Relaxed structures from a DFT study of the etch step (*O)2GeF2 + HF(g) → (*O)GeF3 + *OH (HF breaking the Ge-O back bond; once the site has reacted with 1 HF; Ge in place of the reacting Si atom) on α-cristobalite SiO2(101) with 4.9 single silanols per nm²

They can include metastable forms, forms that only their symmetry keeps from distorting, and reference structures, such as a clean host or a free molecule. Many lattices were held, and may come from another functional. Learned potentials proposed many of the starting structures, and made any amorphous part.

A slab (3 F, 1 Ge, 17 H, 63 O and 31 Si atoms), relaxed in r2SCAN+rVV10 with the first 40 atoms held:
115
Lattice="12.8567 0 0 -2.0524 12.6918 0 0 0 25" pbc="T T F"
H 7.08 2.814 6
H 3.353 5.987 6
H -0.375 9.16 6
H 8.755 12.333 6
H 1.73 0.184 6.474
H 10.859 3.357 6.474
H 7.132 6.53 6.474
H 3.405 9.703 6.474
O 5.86 1.102 7.332
O 2.133 4.275 7.332
O 11.262 7.448 7.332
O 7.535 10.621 7.332
Si 6.589 2.542 7.355
Si 2.862 5.715 7.355
Si -0.866 8.888 7.355
Si 8.264 12.061 7.355
Si 2.254 0.295 7.843
O 9.267 0.518 7.774
Si 11.383 3.467 7.843
O 5.539 3.691 7.774
Si 7.656 6.64 7.843
O 1.812 6.864 7.774
Si 3.929 9.813 7.843
O 10.941 10.037 7.774
O 0 2.816 7.898
O 9.129 5.989 7.898
O 5.402 9.162 7.898
O 1.675 12.335 7.898
Si 5.232 0.017 8.345
O 2.383 1.84 8.29
Si 1.505 3.19 8.345
O 11.512 5.013 8.29
Si 10.634 6.363 8.345
O 7.785 8.186 8.29
Si 6.907 9.536 8.345
O 4.058 11.358 8.29
O 7.806 2.577 8.414
O 4.078 5.75 8.414
O 0.351 8.923 8.414
O 9.481 12.096 8.414
Si 9.096 1.718 8.845
Si 5.381 4.894 8.848
O 10.408 2.66 8.875
O 6.677 5.856 8.859
Si 1.649 8.063 8.856
O 2.952 9.023 8.864
Si 10.78 11.237 8.858
O -0.771 12.19 8.864
O 5.29 0.619 9.845
O 1.562 3.848 9.817
O 10.668 7.043 9.806
O 6.935 10.163 9.828
O 8.808 1.099 10.331
O 5.237 4.289 10.332
O 1.456 7.487 10.35
O 10.569 10.691 10.362
H 5.535 12.035 10.694
O 9.222 5.399 11.209
Si 4.607 0.49 11.308
O 0.222 2.174 11.276
Si 0.944 3.618 11.288
Si 10.009 6.812 11.257
Si 6.3 10.029 11.303
O 5.389 8.718 11.439
O 5.39 11.421 11.434
O 1.769 11.77 11.358
O 3.631 1.749 11.569
O -0.112 4.805 11.595
O 8.996 8.022 11.603
O 10.942 0.718 11.808
Si 9.479 1.373 11.79
Si 5.739 4.601 11.843
Si 1.951 7.699 11.881
Si 11.091 10.888 11.888
O -0.295 10.248 12.045
O 9.594 2.949 12.088
O 7.2 3.969 12.123
O 5.857 6.195 12.076
O 3.42 7.072 12.092
O 2.068 9.269 12.245
Si 12.427 1.131 12.322
Si 8.758 4.318 12.328
O -1.643 12.443 12.306
O 5.753 0.611 12.442
O 2.093 3.683 12.419
O 11.178 6.803 12.373
Si 4.944 7.488 12.422
O 7.483 10.059 12.389
Si 1.234 10.643 12.393
Si -0.365 5.927 12.739
Si 3.439 2.848 12.767
O 4.689 3.878 12.825
O 0.902 6.928 12.844
Si 8.769 9.139 12.761
O 10.064 10.1 12.861
O 8.628 0.634 12.972
Ge 5.008 12.582 13.303
O 12.394 1.873 13.76
O 9.04 4.914 13.811
F 5.003 10.949 13.836
O 1.445 11.297 13.862
O 5.074 7.905 13.971
H 9.961 4.908 14.115
O -0.745 5.202 14.147
O 3.209 2.151 14.201
O 8.383 8.426 14.165
H -0.309 4.364 14.347
H 5.924 8.218 14.3
H 9.609 0.624 14.358
H 11.794 1.48 14.416
H 8.771 7.568 14.368
H 3.917 1.619 14.576
H 1.434 10.727 14.635
F 6.799 0.61 14.851
F 10.297 0.639 15.012

A slab (3 F, 1 Ge, 17 H, 63 O and 31 Si atoms), relaxed in r2SCAN+rVV10 with the first 40 atoms held:
115
Lattice="12.8567 0 0 -2.0524 12.6918 0 0 0 25" pbc="T T F"
H 7.08 2.814 6
H 3.353 5.987 6
H -0.375 9.16 6
H 8.755 12.333 6
H 1.73 0.184 6.474
H 10.859 3.357 6.474
H 7.132 6.53 6.474
H 3.405 9.703 6.474
O 5.86 1.102 7.332
O 2.133 4.275 7.332
O 11.262 7.448 7.332
O 7.535 10.621 7.332
Si 6.589 2.542 7.355
Si 2.862 5.715 7.355
Si -0.866 8.888 7.355
Si 8.264 12.061 7.355
Si 2.254 0.295 7.843
O 9.267 0.518 7.774
Si 11.383 3.467 7.843
O 5.539 3.691 7.774
Si 7.656 6.64 7.843
O 1.812 6.864 7.774
Si 3.929 9.813 7.843
O 10.941 10.037 7.774
O 0 2.816 7.898
O 9.129 5.989 7.898
O 5.402 9.162 7.898
O 1.675 12.335 7.898
Si 5.232 0.017 8.345
O 2.383 1.84 8.29
Si 1.505 3.19 8.345
O 11.512 5.013 8.29
Si 10.634 6.363 8.345
O 7.785 8.186 8.29
Si 6.907 9.536 8.345
O 4.058 11.358 8.29
O 7.806 2.577 8.414
O 4.078 5.75 8.414
O 0.351 8.923 8.414
O 9.481 12.096 8.414
Si 9.103 1.72 8.849
Si 10.776 11.235 8.847
O 10.41 2.667 8.873
Si 5.379 4.894 8.855
O 6.679 5.854 8.861
Si 1.648 8.062 8.857
O 2.953 9.022 8.865
O -0.774 12.188 8.866
O 5.274 0.618 9.837
O 1.568 3.847 9.818
O 10.695 7.042 9.803
O 6.899 10.187 9.825
O 1.455 7.473 10.345
O 10.509 10.66 10.327
O 8.904 1.126 10.362
O 5.232 4.314 10.353
H 5.286 11.891 10.938
O 0.216 2.144 11.234
O 9.242 5.403 11.197
Si 0.954 3.584 11.283
Si 10.055 6.8 11.256
Si 6.395 9.972 11.339
Si 4.719 0.459 11.354
O 5.566 8.611 11.479
O 1.932 11.722 11.481
O -0.103 4.752 11.634
O 9.051 8.003 11.622
O 3.68 1.664 11.655
O 5.396 11.262 11.667
Si 9.556 1.434 11.813
O -0.213 10.191 11.764
Si -1.687 10.823 11.798
Si 5.759 4.561 11.87
Si 1.997 7.665 11.864
O 10.997 0.754 12.009
O 3.477 7.032 11.998
O 9.657 2.998 12.117
O 7.232 3.932 12.092
O 5.887 6.131 12.212
O -1.54 12.385 12.19
O 6.012 0.65 12.301
Si 12.556 1.071 12.329
Si 8.769 4.341 12.326
O 2.116 9.218 12.26
O 7.637 10.075 12.346
O 2.11 3.61 12.411
O 11.23 6.78 12.364
Si 4.972 7.445 12.45
Si 1.236 10.568 12.392
Si 3.462 2.803 12.791
Si -0.321 5.909 12.752
O 0.978 6.861 12.837
Si 8.885 9.133 12.774
O 4.721 3.813 12.853
O 10.21 10.057 12.851
O 8.635 0.683 12.985
Ge 4.813 12.355 13.493
H 9.2 0.15 13.573
O -0.157 1.685 13.826
O 9.018 4.962 13.805
F 3.58 11.145 13.794
O 0.944 11.035 13.912
O 4.954 7.921 13.988
H 9.93 4.945 14.132
O -0.726 5.24 14.181
O 8.498 8.468 14.196
F 6.05 11.355 14.238
H 0.685 1.533 14.275
O 3.177 2.155 14.252
H 8.803 7.575 14.387
H 5.687 8.427 14.351
H 1.742 11.156 14.44
H -0.197 4.502 14.503
F 6.605 0.717 14.847
H 3.934 1.833 14.752

A slab (3 F, 1 Ge, 17 H, 63 O and 31 Si atoms), relaxed in r2SCAN+rVV10 with the first 40 atoms held:
115
Lattice="12.8567 0 0 -2.0524 12.6918 0 0 0 25" pbc="T T F"
H 7.08 2.814 6
H 3.353 5.987 6
H -0.375 9.16 6
H 8.755 12.333 6
H 1.73 0.184 6.474
H 10.859 3.357 6.474
H 7.132 6.53 6.474
H 3.405 9.703 6.474
O 5.86 1.102 7.332
O 2.133 4.275 7.332
O 11.262 7.448 7.332
O 7.535 10.621 7.332
Si 6.589 2.542 7.355
Si 2.862 5.715 7.355
Si -0.866 8.888 7.355
Si 8.264 12.061 7.355
Si 2.254 0.295 7.843
O 9.267 0.518 7.774
Si 11.383 3.467 7.843
O 5.539 3.691 7.774
Si 7.656 6.64 7.843
O 1.812 6.864 7.774
Si 3.929 9.813 7.843
O 10.941 10.037 7.774
O 0 2.816 7.898
O 9.129 5.989 7.898
O 5.402 9.162 7.898
O 1.675 12.335 7.898
Si 5.232 0.017 8.345
O 2.383 1.84 8.29
Si 1.505 3.19 8.345
O 11.512 5.013 8.29
Si 10.634 6.363 8.345
O 7.785 8.186 8.29
Si 6.907 9.536 8.345
O 4.058 11.358 8.29
O 7.806 2.577 8.414
O 4.078 5.75 8.414
O 0.351 8.923 8.414
O 9.481 12.096 8.414
Si 9.103 1.72 8.849
Si 10.776 11.235 8.847
O 10.41 2.667 8.873
Si 5.38 4.893 8.854
O 6.679 5.854 8.86
Si 1.648 8.063 8.858
O 2.953 9.023 8.865
O -0.774 12.188 8.866
O 5.272 0.619 9.836
O 1.567 3.848 9.818
O 10.695 7.044 9.802
O 6.898 10.189 9.824
O 5.233 4.307 10.349
O 1.462 7.474 10.347
O 10.507 10.662 10.328
O 8.903 1.126 10.363
H 5.302 11.915 10.938
O 0.206 2.151 11.233
O 9.227 5.417 11.195
Si 0.949 3.588 11.281
Si 10.049 6.808 11.254
Si 6.385 9.98 11.337
Si 4.711 0.466 11.351
O 5.548 8.624 11.471
O 1.919 11.732 11.482
O 3.677 1.676 11.647
O -0.105 4.761 11.629
O 9.05 8.017 11.615
O 5.397 11.278 11.663
Si 9.551 1.445 11.814
O -0.222 10.197 11.775
Si -1.695 10.83 11.802
Si 5.757 4.565 11.865
Si 1.993 7.673 11.871
O 10.988 0.762 12.021
O 3.472 7.043 12.025
O 9.659 3.013 12.099
O 7.228 3.935 12.098
O 5.888 6.138 12.186
O -1.549 12.393 12.19
O 6.001 0.657 12.302
Si 12.549 1.079 12.332
Si 8.766 4.349 12.323
O 2.108 9.227 12.261
O 7.624 10.078 12.348
O 2.102 3.613 12.413
O 11.221 6.784 12.364
Si 4.976 7.451 12.448
Si 1.228 10.578 12.396
Si -0.328 5.914 12.749
Si 3.46 2.812 12.787
O 4.714 3.827 12.85
O 0.968 6.87 12.838
Si 8.875 9.14 12.771
O 10.198 10.067 12.855
O 8.621 0.714 12.99
Ge 4.8 12.363 13.493
H 9.18 0.184 13.586
O -0.154 1.697 13.827
O 9.022 4.963 13.803
F 3.582 11.136 13.78
O 0.942 11.047 13.916
O 4.997 7.917 13.989
H 9.938 4.95 14.122
O 3.181 2.157 14.247
O -0.733 5.238 14.176
O 8.481 8.466 14.188
F 6.051 11.384 14.241
H 0.691 1.547 14.27
H 8.818 7.587 14.392
H 5.785 8.336 14.353
H 1.74 11.167 14.443
H -0.215 4.489 14.487
H 3.942 1.841 14.746
F 6.569 0.716 14.85

A slab (3 F, 1 Ge, 17 H, 63 O and 31 Si atoms), relaxed in r2SCAN+rVV10 with the first 40 atoms held:
115
Lattice="12.8567 0 0 -2.0524 12.6918 0 0 0 25" pbc="T T F"
H 7.08 2.814 6
H 3.353 5.987 6
H -0.375 9.16 6
H 8.755 12.333 6
H 1.73 0.184 6.474
H 10.859 3.357 6.474
H 7.132 6.53 6.474
H 3.405 9.703 6.474
O 5.86 1.102 7.332
O 2.133 4.275 7.332
O 11.262 7.448 7.332
O 7.535 10.621 7.332
Si 6.589 2.542 7.355
Si 2.862 5.715 7.355
Si -0.866 8.888 7.355
Si 8.264 12.061 7.355
Si 2.254 0.295 7.843
O 9.267 0.518 7.774
Si 11.383 3.467 7.843
O 5.539 3.691 7.774
Si 7.656 6.64 7.843
O 1.812 6.864 7.774
Si 3.929 9.813 7.843
O 10.941 10.037 7.774
O 0 2.816 7.898
O 9.129 5.989 7.898
O 5.402 9.162 7.898
O 1.675 12.335 7.898
Si 5.232 0.017 8.345
O 2.383 1.84 8.29
Si 1.505 3.19 8.345
O 11.512 5.013 8.29
Si 10.634 6.363 8.345
O 7.785 8.186 8.29
Si 6.907 9.536 8.345
O 4.058 11.358 8.29
O 7.806 2.577 8.414
O 4.078 5.75 8.414
O 0.351 8.923 8.414
O 9.481 12.096 8.414
Si 9.114 1.724 8.843
Si 1.65 8.061 8.847
Si 10.777 11.239 8.848
O 10.409 2.686 8.862
Si 5.379 4.891 8.851
O 6.681 5.846 8.865
O 2.948 9.023 8.869
O -0.773 12.19 8.866
O 1.52 3.88 9.796
O 10.658 7.019 9.818
O 6.907 10.142 9.838
O 5.232 0.604 9.876
O 8.979 1.147 10.337
O 5.191 4.279 10.334
O 1.435 7.443 10.324
O 10.56 10.664 10.343
O 0.153 2.166 11.215
Si 0.848 3.628 11.232
O 9.146 5.393 11.207
Si 9.955 6.797 11.248
O 1.57 11.688 11.169
Si 4.437 0.403 11.266
O 5.435 8.488 11.28
Si 6.185 9.929 11.277
O 3.446 1.66 11.528
O -0.224 4.789 11.562
O 8.958 8.02 11.57
O 5.098 11.079 11.58
Si 9.466 1.417 11.854
Si 5.671 4.494 11.867
Si 1.907 7.639 11.859
Si 11.001 10.866 11.883
H 5.465 11.94 11.867
O 10.935 0.809 12.133
O 7.148 3.895 12.123
O 3.369 7.032 12.115
O -0.413 10.162 12.137
O 9.571 2.989 12.216
O 5.759 6.057 12.226
O 1.993 9.226 12.19
Si 1.131 10.57 12.237
O -1.634 12.424 12.249
O 2.02 3.728 12.34
Si 8.682 4.332 12.347
Si 12.488 1.143 12.368
O 11.103 6.785 12.391
Si 4.914 7.427 12.393
O 7.357 9.961 12.398
O 5.404 0.364 12.588
O 8.365 0.592 12.689
Si 3.288 2.792 12.697
Si -0.442 5.901 12.725
Si 8.679 9.11 12.743
O 4.634 3.676 12.809
O 0.84 6.887 12.816
O 9.932 10.139 12.845
H 8.122 0.715 13.617
O 1.462 11.339 13.685
O -0.109 1.83 13.821
O 8.899 5.014 13.813
O 5.051 8.001 13.894
H 0.819 1.85 14.113
O 2.835 2.137 14.113
H 9.807 4.986 14.149
O -0.793 5.167 14.136
H 8.662 7.438 14.244
H 5.923 8.268 14.207
O 8.383 8.357 14.151
Ge 3.417 12.326 14.152
H -0.398 4.302 14.303
F 3.861 10.715 14.471
H 1.185 10.891 14.494
H 3.421 1.582 14.649
F 6.891 0.41 14.798
F 4.418 0.314 15.359

A slab (3 F, 1 Ge, 17 H, 63 O and 31 Si atoms), relaxed in r2SCAN+rVV10 with the first 40 atoms held:
115
Lattice="12.8567 0 0 -2.0524 12.6918 0 0 0 25" pbc="T T F"
H 7.08 2.814 6
H 3.353 5.987 6
H -0.375 9.16 6
H 8.755 12.333 6
H 1.73 0.184 6.474
H 10.859 3.357 6.474
H 7.132 6.53 6.474
H 3.405 9.703 6.474
O 5.86 1.102 7.332
O 2.133 4.275 7.332
O 11.262 7.448 7.332
O 7.535 10.621 7.332
Si 6.589 2.542 7.355
Si 2.862 5.715 7.355
Si -0.866 8.888 7.355
Si 8.264 12.061 7.355
Si 2.254 0.295 7.843
O 9.267 0.518 7.774
Si 11.383 3.467 7.843
O 5.539 3.691 7.774
Si 7.656 6.64 7.843
O 1.812 6.864 7.774
Si 3.929 9.813 7.843
O 10.941 10.037 7.774
O 0 2.816 7.898
O 9.129 5.989 7.898
O 5.402 9.162 7.898
O 1.675 12.335 7.898
Si 5.232 0.017 8.345
O 2.383 1.84 8.29
Si 1.505 3.19 8.345
O 11.512 5.013 8.29
Si 10.634 6.363 8.345
O 7.785 8.186 8.29
Si 6.907 9.536 8.345
O 4.058 11.358 8.29
O 7.806 2.577 8.414
O 4.078 5.75 8.414
O 0.351 8.923 8.414
O 9.481 12.096 8.414
Si 9.106 1.72 8.85
O 10.409 2.67 8.872
Si 5.378 4.893 8.853
O 6.677 5.854 8.86
Si 1.649 8.063 8.858
O 2.954 9.023 8.864
Si 10.777 11.236 8.851
O -0.771 12.186 8.865
O 1.553 3.9 9.788
O 10.662 7.046 9.805
O 6.927 10.157 9.833
O 5.273 0.6 9.86
O 8.908 1.1 10.35
O 5.22 4.292 10.341
O 10.518 10.668 10.335
O 1.458 7.493 10.354
H 5.648 12.07 10.713
O 0.231 2.183 11.19
Si 0.915 3.648 11.241
O 9.152 5.454 11.206
Si 4.593 0.46 11.328
Si 9.986 6.839 11.25
Si 6.31 10.022 11.313
O 5.426 11.449 11.431
O 1.779 11.735 11.41
O 5.386 8.724 11.465
O 3.607 1.714 11.595
O -0.162 4.804 11.578
O 9.002 8.073 11.592
Si 9.529 1.432 11.836
Si 11.098 10.866 11.837
Si 5.71 4.587 11.861
Si 1.938 7.705 11.893
O -0.313 10.17 11.921
O 11.004 0.822 11.991
O 9.606 3.021 12.067
O 7.176 3.966 12.138
O 5.824 6.181 12.108
O 3.407 7.075 12.103
O -1.563 12.431 12.185
Si 12.553 1.137 12.311
Si 8.728 4.357 12.327
O 2.063 9.268 12.271
O 2.082 3.731 12.35
O 11.149 6.808 12.372
Si 4.926 7.489 12.445
O 7.484 10.079 12.402
Si 1.166 10.607 12.415
O 5.725 0.574 12.484
Si 3.381 2.851 12.748
Si -0.395 5.93 12.727
O 4.666 3.834 12.84
O 0.883 6.911 12.831
Si 8.784 9.173 12.769
O 8.615 0.708 12.947
O 10.067 10.15 12.86
Ge 5.078 12.568 13.21
O -0.108 1.801 13.781
O 9.007 4.959 13.808
F 5.005 10.961 13.821
O 1.036 11.13 13.926
O 5.057 7.911 13.992
H 0.791 1.764 14.145
H 9.927 4.94 14.115
O -0.783 5.204 14.133
O 2.969 2.189 14.164
O 8.41 8.453 14.171
H 5.903 8.234 14.323
H -0.333 4.382 14.358
H 8.806 7.599 14.375
H 1.689 11.649 14.413
H 3.562 1.584 14.639
F 6.834 0.574 14.828
H 5.45 0.433 15.272
F 4.499 0.304 15.419

A slab (3 F, 1 Ge, 17 H, 63 O and 31 Si atoms), relaxed in r2SCAN+rVV10 with the first 40 atoms held:
115
Lattice="12.8567 0 0 -2.0524 12.6918 0 0 0 25" pbc="T T F"
H 7.08 2.814 6
H 3.353 5.987 6
H -0.375 9.16 6
H 8.755 12.333 6
H 1.73 0.184 6.474
H 10.859 3.357 6.474
H 7.132 6.53 6.474
H 3.405 9.703 6.474
O 5.86 1.102 7.332
O 2.133 4.275 7.332
O 11.262 7.448 7.332
O 7.535 10.621 7.332
Si 6.589 2.542 7.355
Si 2.862 5.715 7.355
Si -0.866 8.888 7.355
Si 8.264 12.061 7.355
Si 2.254 0.295 7.843
O 9.267 0.518 7.774
Si 11.383 3.467 7.843
O 5.539 3.691 7.774
Si 7.656 6.64 7.843
O 1.812 6.864 7.774
Si 3.929 9.813 7.843
O 10.941 10.037 7.774
O 0 2.816 7.898
O 9.129 5.989 7.898
O 5.402 9.162 7.898
O 1.675 12.335 7.898
Si 5.232 0.017 8.345
O 2.383 1.84 8.29
Si 1.505 3.19 8.345
O 11.512 5.013 8.29
Si 10.634 6.363 8.345
O 7.785 8.186 8.29
Si 6.907 9.536 8.345
O 4.058 11.358 8.29
O 7.806 2.577 8.414
O 4.078 5.75 8.414
O 0.351 8.923 8.414
O 9.481 12.096 8.414
Si 9.106 1.72 8.853
O 10.408 2.671 8.871
Si 5.378 4.892 8.854
O 6.677 5.854 8.861
Si 1.648 8.063 8.854
O 2.954 9.022 8.865
Si 10.779 11.237 8.851
O -0.772 12.189 8.864
O 1.544 3.898 9.788
O 10.658 7.041 9.808
O 6.924 10.151 9.835
O 5.275 0.617 9.851
O 5.212 4.299 10.344
O 1.439 7.49 10.346
O 10.553 10.665 10.342
O 8.909 1.103 10.352
H 5.59 12.045 10.706
O 0.189 2.193 11.189
Si 0.896 3.648 11.237
O 9.143 5.449 11.21
Si 4.571 0.465 11.307
Si 9.975 6.835 11.251
Si 6.296 10.017 11.312
O 1.738 11.739 11.317
O 5.388 11.423 11.427
O 5.387 8.707 11.468
O 3.579 1.712 11.579
O -0.175 4.814 11.567
O 8.993 8.073 11.587
Si 9.497 1.426 11.853
Si 5.689 4.579 11.872
Si 1.924 7.692 11.88
Si 11.094 10.883 11.855
O 10.976 0.825 12.035
O -0.311 10.205 12.018
O 9.581 3.016 12.091
O 7.159 3.965 12.145
O 5.803 6.17 12.141
O 3.391 7.06 12.083
O -1.585 12.449 12.198
Si 12.527 1.155 12.326
O 2.06 3.726 12.345
Si 8.71 4.357 12.334
O 2.056 9.258 12.261
O 11.135 6.809 12.377
Si 4.904 7.483 12.446
O 7.472 10.076 12.401
Si 1.209 10.628 12.375
O 5.692 0.56 12.468
Si 3.354 2.835 12.747
Si -0.408 5.928 12.725
O 4.645 3.814 12.841
O 0.867 6.918 12.832
Si 8.773 9.171 12.764
O 8.563 0.696 12.941
O 10.052 10.156 12.857
Ge 5.023 12.564 13.236
O -0.104 1.826 13.788
O 8.985 4.977 13.811
F 5.007 10.946 13.825
O 1.388 11.323 13.825
O 4.986 7.919 13.994
H 0.81 1.807 14.123
O 2.922 2.17 14.15
H 9.902 4.947 14.125
O -0.783 5.197 14.132
O 8.42 8.448 14.169
H -0.344 4.363 14.339
H 8.751 7.558 14.329
H 5.788 8.333 14.329
H 1.46 10.797 14.624
H 3.529 1.642 14.707
F 6.786 0.564 14.839
H 5.389 0.707 15.468
F 4.501 0.809 15.798

A slab (3 F, 1 Ge, 17 H, 63 O and 31 Si atoms), relaxed in r2SCAN+rVV10 with the first 40 atoms held:
115
Lattice="12.8567 0 0 -2.0524 12.6918 0 0 0 25" pbc="T T F"
H 7.08 2.814 6
H 3.353 5.987 6
H -0.375 9.16 6
H 8.755 12.333 6
H 1.73 0.184 6.474
H 10.859 3.357 6.474
H 7.132 6.53 6.474
H 3.405 9.703 6.474
O 5.86 1.102 7.332
O 2.133 4.275 7.332
O 11.262 7.448 7.332
O 7.535 10.621 7.332
Si 6.589 2.542 7.355
Si 2.862 5.715 7.355
Si -0.866 8.888 7.355
Si 8.264 12.061 7.355
Si 2.254 0.295 7.843
O 9.267 0.518 7.774
Si 11.383 3.467 7.843
O 5.539 3.691 7.774
Si 7.656 6.64 7.843
O 1.812 6.864 7.774
Si 3.929 9.813 7.843
O 10.941 10.037 7.774
O 0 2.816 7.898
O 9.129 5.989 7.898
O 5.402 9.162 7.898
O 1.675 12.335 7.898
Si 5.232 0.017 8.345
O 2.383 1.84 8.29
Si 1.505 3.19 8.345
O 11.512 5.013 8.29
Si 10.634 6.363 8.345
O 7.785 8.186 8.29
Si 6.907 9.536 8.345
O 4.058 11.358 8.29
O 7.806 2.577 8.414
O 4.078 5.75 8.414
O 0.351 8.923 8.414
O 9.481 12.096 8.414
Si 9.103 1.718 8.849
Si 5.376 4.893 8.848
O 10.407 2.668 8.871
O 6.678 5.85 8.862
Si 1.651 8.064 8.853
O 2.953 9.026 8.864
Si 10.78 11.236 8.852
O -0.772 12.19 8.863
O 5.308 0.616 9.846
O 1.525 3.878 9.805
O 10.662 7.022 9.816
O 6.927 10.167 9.83
O 8.878 1.091 10.337
O 5.181 4.292 10.328
O 1.471 7.493 10.349
O 10.57 10.659 10.343
H 5.501 11.992 10.723
Si 4.585 0.474 11.287
O 0.183 2.222 11.271
Si 0.905 3.668 11.28
O 9.177 5.465 11.298
Si 10.019 6.843 11.282
Si 6.317 10.011 11.314
O 1.739 11.759 11.304
O 5.451 8.668 11.444
O 3.593 1.723 11.529
O 5.373 11.385 11.473
O -0.132 4.857 11.628
O 9.036 8.089 11.597
Si 9.503 1.402 11.819
Si 5.714 4.543 11.839
O 10.967 0.756 11.944
Si 1.981 7.716 11.873
Si -1.74 10.889 11.853
O 7.176 3.88 12.027
O -0.286 10.21 12.022
O 9.612 2.99 12.057
O 5.854 6.128 12.129
O 3.445 7.075 12.079
O 2.114 9.29 12.227
O -1.562 12.458 12.182
Si 12.489 1.129 12.334
Si 8.709 4.309 12.323
O 2.097 3.721 12.369
O 11.186 6.834 12.395
Si 4.971 7.455 12.433
O 7.491 10.079 12.405
Si 1.236 10.636 12.358
O 5.683 0.573 12.468
Si 3.391 2.822 12.72
O 4.685 3.791 12.832
Si -0.34 5.985 12.787
O 0.929 6.983 12.847
Si 8.8 9.188 12.769
O 8.575 0.709 12.941
O 10.078 10.172 12.866
Ge 5.016 12.639 13.283
O 12.546 1.711 13.841
O 8.943 4.876 13.825
O 1.425 11.317 13.825
O 5.091 7.902 13.976
F 4.991 11.064 13.955
O 3.038 2.086 14.122
H 0.556 1.9 14.222
O 8.434 8.467 14.175
O -0.502 5.34 14.257
H 5.95 8.178 14.314
H 3.557 1.316 14.378
H 11.545 4.849 14.432
H 8.907 7.663 14.414
H 8.573 4.305 14.523
H 1.525 10.736 14.584
F 6.772 0.78 14.817
H 7.422 2.173 15.21
F 7.786 3.014 15.457

A slab (3 F, 1 Ge, 17 H, 63 O and 31 Si atoms), relaxed in r2SCAN+rVV10 with the first 40 atoms held:
115
Lattice="12.8567 0 0 -2.0524 12.6918 0 0 0 25" pbc="T T F"
H 7.08 2.814 6
H 3.353 5.987 6
H -0.375 9.16 6
H 8.755 12.333 6
H 1.73 0.184 6.474
H 10.859 3.357 6.474
H 7.132 6.53 6.474
H 3.405 9.703 6.474
O 5.86 1.102 7.332
O 2.133 4.275 7.332
O 11.262 7.448 7.332
O 7.535 10.621 7.332
Si 6.589 2.542 7.355
Si 2.862 5.715 7.355
Si -0.866 8.888 7.355
Si 8.264 12.061 7.355
Si 2.254 0.295 7.843
O 9.267 0.518 7.774
Si 11.383 3.467 7.843
O 5.539 3.691 7.774
Si 7.656 6.64 7.843
O 1.812 6.864 7.774
Si 3.929 9.813 7.843
O 10.941 10.037 7.774
O 0 2.816 7.898
O 9.129 5.989 7.898
O 5.402 9.162 7.898
O 1.675 12.335 7.898
Si 5.232 0.017 8.345
O 2.383 1.84 8.29
Si 1.505 3.19 8.345
O 11.512 5.013 8.29
Si 10.634 6.363 8.345
O 7.785 8.186 8.29
Si 6.907 9.536 8.345
O 4.058 11.358 8.29
O 7.806 2.577 8.414
O 4.078 5.75 8.414
O 0.351 8.923 8.414
O 9.481 12.096 8.414
Si 10.78 11.237 8.848
Si 9.106 1.717 8.854
O 10.407 2.67 8.872
Si 5.377 4.893 8.853
O 6.677 5.853 8.863
Si 1.649 8.064 8.854
O 2.953 9.023 8.864
O -0.771 12.189 8.864
O 1.549 3.895 9.788
O 10.629 7.031 9.815
O 6.946 10.16 9.83
O 5.279 0.616 9.851
O 8.907 1.083 10.348
O 5.194 4.308 10.344
O 10.554 10.66 10.334
O 1.45 7.497 10.351
H 5.619 12.038 10.717
O 0.179 2.194 11.18
Si 0.897 3.643 11.236
Si 4.58 0.449 11.307
O 9.166 5.434 11.272
Si 9.98 6.832 11.28
Si 6.311 9.992 11.296
O 1.763 11.714 11.309
O 5.371 8.694 11.395
O 5.4 11.402 11.424
O 3.585 1.689 11.59
O -0.163 4.814 11.57
O 8.992 8.064 11.633
Si -1.758 10.885 11.843
Si 9.5 1.394 11.852
Si 5.689 4.558 11.87
Si 1.936 7.689 11.886
O 10.983 0.797 12.023
O -0.31 10.192 12.005
O 9.573 2.98 12.091
O 7.154 3.926 12.102
O 3.411 7.071 12.091
O 5.81 6.147 12.171
O -1.561 12.452 12.175
Si 12.531 1.146 12.313
O 2.062 3.703 12.346
O 2.062 9.253 12.285
Si 8.698 4.319 12.357
O 11.17 6.823 12.372
Si 4.938 7.482 12.413
O 7.452 10.022 12.416
Si 1.204 10.622 12.37
O 5.701 0.531 12.471
Si -0.393 5.925 12.733
Si 3.356 2.818 12.753
O 4.646 3.796 12.841
O 0.894 6.904 12.839
Si 8.795 9.177 12.806
O 8.574 0.638 12.935
O 10.054 10.185 12.852
Ge 5.03 12.503 13.211
O -0.106 1.81 13.78
F 4.96 10.864 13.79
O 1.371 11.343 13.809
O 8.881 4.864 13.865
O 5.238 7.954 13.933
H 0.805 1.796 14.119
O -0.762 5.196 14.137
O 2.932 2.158 14.16
H 9.779 5.024 14.186
H 5.031 8.868 14.163
H -0.369 4.334 14.318
O 8.646 8.531 14.273
H 7.866 7.998 14.459
H 1.144 10.893 14.626
H 3.55 1.642 14.716
F 6.813 0.454 14.836
H 5.415 0.668 15.462
F 4.537 0.811 15.801
